Relaxed crystal structures

LaMgSi2 (I41/amd), relaxed in PBE:
{"group": "I4_1/amd", "origin": 1, "cell": {"a": 4.324, "c": 37.025}, "sites": [["La", "8e", 0, 0, 0.423], ["Mg", "8e", 0, 0, 0.2501], ["Si", "8e", 0, 0, 0.0478], ["Si", "8e", 0, 0, 0.1109]]}

LaMg2Si2 (P4/mmm), relaxed in PBE:
{"group": "P4/mmm", "cell": {"a": 4.316, "c": 5.83}, "sites": [["La", "1a", 0, 0, 0], ["Mg", "2e", 0, 0.5, 0.5], ["Si", "2h", 0.5, 0.5, 0.199]]}

MgPtSi (Pnma), relaxed in PBE:
{"group": "Pnma", "cell": {"a": 6.573, "b": 4.124, "c": 7.242}, "sites": [["Mg", "4c", 0.0057, 0.25, 0.6836], ["Pt", "4c", 0.1789, 0.25, 0.0694], ["Si", "4c", 0.8004, 0.25, 0.1142]]}

LaMgIr2Si (P4/nmm), relaxed in PBE:
{"group": "P4/nmm", "origin": 2, "cell": {"a": 4.147, "c": 11.118}, "sites": [["La", "2c", 0.25, 0.25, 0.2591], ["Mg", "2a", 0.75, 0.25, 0], ["Ir", "2c", 0.25, 0.25, 0.8319], ["Ir", "2b", 0.75, 0.25, 0.5], ["Si", "2c", 0.25, 0.25, 0.6138]]}

BaMgIr2Si (P4/nmm), relaxed in PBE:
{"group": "P4/nmm", "origin": 2, "cell": {"a": 4.267, "c": 11.002}, "sites": [["Ba", "2c", 0.25, 0.25, 0.2501], ["Mg", "2a", 0.75, 0.25, 0], ["Ir", "2c", 0.25, 0.25, 0.8361], ["Ir", "2b", 0.75, 0.25, 0.5], ["Si", "2c", 0.25, 0.25, 0.6097]]}

MgOs2Si (Fm-3m), relaxed in PBE:
{"group": "Fm-3m", "cell": {"a": 6.024}, "sites": [["Mg", "4a", 0, 0, 0], ["Si", "4b", 0.5, 0.5, 0.5], ["Os", "8c", 0.25, 0.25, 0.25]]}

MgOs2Si (P4/mmm), relaxed in PBE:
{"group": "P4/mmm", "cell": {"a": 2.988, "c": 6.352}, "sites": [["Si", "1a", 0, 0, 0], ["Mg", "1b", 0, 0, 0.5], ["Os", "2h", 0.5, 0.5, 0.2168]]}

LaMgPt2Si (P4/nmm), relaxed in PBE:
{"group": "P4/nmm", "origin": 2, "cell": {"a": 4.262, "c": 11.088}, "sites": [["La", "2c", 0.25, 0.25, 0.2674], ["Mg", "2a", 0.75, 0.25, 0], ["Pt", "2c", 0.25, 0.25, 0.8376], ["Pt", "2b", 0.75, 0.25, 0.5], ["Si", "2c", 0.25, 0.25, 0.6153]]}

LaMgIr2Si (P4/nmm), relaxed in PBE:
{"group": "P4/nmm", "origin": 2, "cell": {"a": 4.449, "c": 9.798}, "sites": [["La", "2c", 0.25, 0.25, 0.2632], ["Si", "2a", 0.75, 0.25, 0], ["Ir", "2c", 0.25, 0.25, 0.898], ["Ir", "2b", 0.75, 0.25, 0.5], ["Mg", "2c", 0.25, 0.25, 0.6339]]}

LaMgIrSi2 (P4/nmm), relaxed in PBE:
{"group": "P4/nmm", "origin": 2, "cell": {"a": 4.335, "c": 10.654}, "sites": [["La", "2c", 0.25, 0.25, 0.2745], ["Mg", "2a", 0.75, 0.25, 0], ["Si", "2c", 0.25, 0.25, 0.8339], ["Si", "2b", 0.75, 0.25, 0.5], ["Ir", "2c", 0.25, 0.25, 0.6088]]}

LaMgOsSi2 (P4/nmm), relaxed in PBE:
{"group": "P4/nmm", "origin": 2, "cell": {"a": 4.323, "c": 10.749}, "sites": [["La", "2c", 0.25, 0.25, 0.2749], ["Mg", "2a", 0.75, 0.25, 0], ["Si", "2c", 0.25, 0.25, 0.8348], ["Si", "2b", 0.75, 0.25, 0.5], ["Os", "2c", 0.25, 0.25, 0.6117]]}

LaMgIr2Si (P4/nmm), relaxed in PBE:
{"group": "P4/nmm", "origin": 2, "cell": {"a": 4.147, "c": 11.429}, "sites": [["La", "2c", 0.25, 0.25, 0.2568], ["Mg", "2a", 0.75, 0.25, 0], ["Ir", "2c", 0.25, 0.25, 0.8377], ["Si", "2b", 0.75, 0.25, 0.5], ["Ir", "2c", 0.25, 0.25, 0.6077]]}

LaMgIrSi2 (P4/nmm), relaxed in PBE:
{"group": "P4/nmm", "origin": 2, "cell": {"a": 4.206, "c": 10.93}, "sites": [["La", "2c", 0.25, 0.25, 0.2666], ["Mg", "2a", 0.75, 0.25, 0], ["Si", "2c", 0.25, 0.25, 0.8415], ["Ir", "2b", 0.75, 0.25, 0.5], ["Si", "2c", 0.25, 0.25, 0.6143]]}

LaMgIrSi2 (I4/mmm), relaxed in PBE:
{"group": "I4/mmm", "cell": {"a": 4.329, "c": 21.468}, "sites": [["La", "4e", 0, 0, 0.3649], ["Mg", "4c", 0, 0.5, 0], ["Si", "4e", 0, 0, 0.0861], ["Si", "4d", 0, 0.5, 0.25], ["Ir", "4e", 0, 0, 0.1965]]}

La2MgSi2 (P4/mbm), relaxed in PBE:
{"group": "P4/mbm", "cell": {"a": 7.525, "c": 4.474}, "sites": [["La", "4h", 0.18, 0.68, 0.5], ["Mg", "2a", 0, 0, 0], ["Si", "4g", 0.3866, 0.8866, 0]]}

La2Mg2Ir3Si3 (P-4m2), relaxed in PBE:
{"group": "P-4m2", "cell": {"a": 4.391, "c": 10.628}, "sites": [["La", "2g", 0, 0.5, 0.2674], ["Mg", "1a", 0, 0, 0], ["Mg", "1b", 0.5, 0.5, 0], ["Si", "2g", 0, 0.5, 0.8391], ["Si", "1c", 0.5, 0.5, 0.5], ["Ir", "1d", 0, 0, 0.5], ["Ir", "2g", 0, 0.5, 0.6127]]}
